Relaxed surfaces of Ir3YLa5 (Cm)

Miller indices refer to the conventional cell with roughly a = 7.4 Å, b = 12.9 Å, c = 6.5 Å, beta = 112.5°. A slab's termination, or an adsorbate's site, needn't be the most stable one. Unless it was free, the lattice is the bulk crystal's, which may come from another functional.

A (001) slab (9 Ir, 15 La and 3 Y atoms), relaxed in r2SCAN with the first 9 atoms held:
27
Lattice="7.447 0 0 3.7288 6.4463 0 0 0 30.454" pbc="T T F"
La 6.188 2.182 13.779
La 2.534 4.324 13.797
La 6.164 6.418 13.797
Ir 4.965 0.01 15.202
Ir 8.681 2.154 15.202
Ir 4.962 4.309 15.306
Y 7.423 0.041 16.58
La 3.707 2.127 16.675
La 7.479 4.302 16.675
La 7.446 0.002 7.829
La 3.726 2.162 7.829
La 7.439 4.303 7.829
Ir 2.477 0.005 9.243
Ir 6.202 2.158 9.249
Ir 9.931 4.305 9.243
Y 4.962 4.309 10.591
La 4.958 0.006 10.705
La 8.688 2.158 10.705
La 4.99 0.015 19.776
La 8.665 2.135 19.776
La 4.944 4.339 19.759
Ir 3.721 2.164 21.215
Ir 7.44 4.309 21.215
Ir 7.439 0.014 21.273
Y 6.19 2.18 22.512
La 2.494 0.012 22.659
La 9.917 4.293 22.659
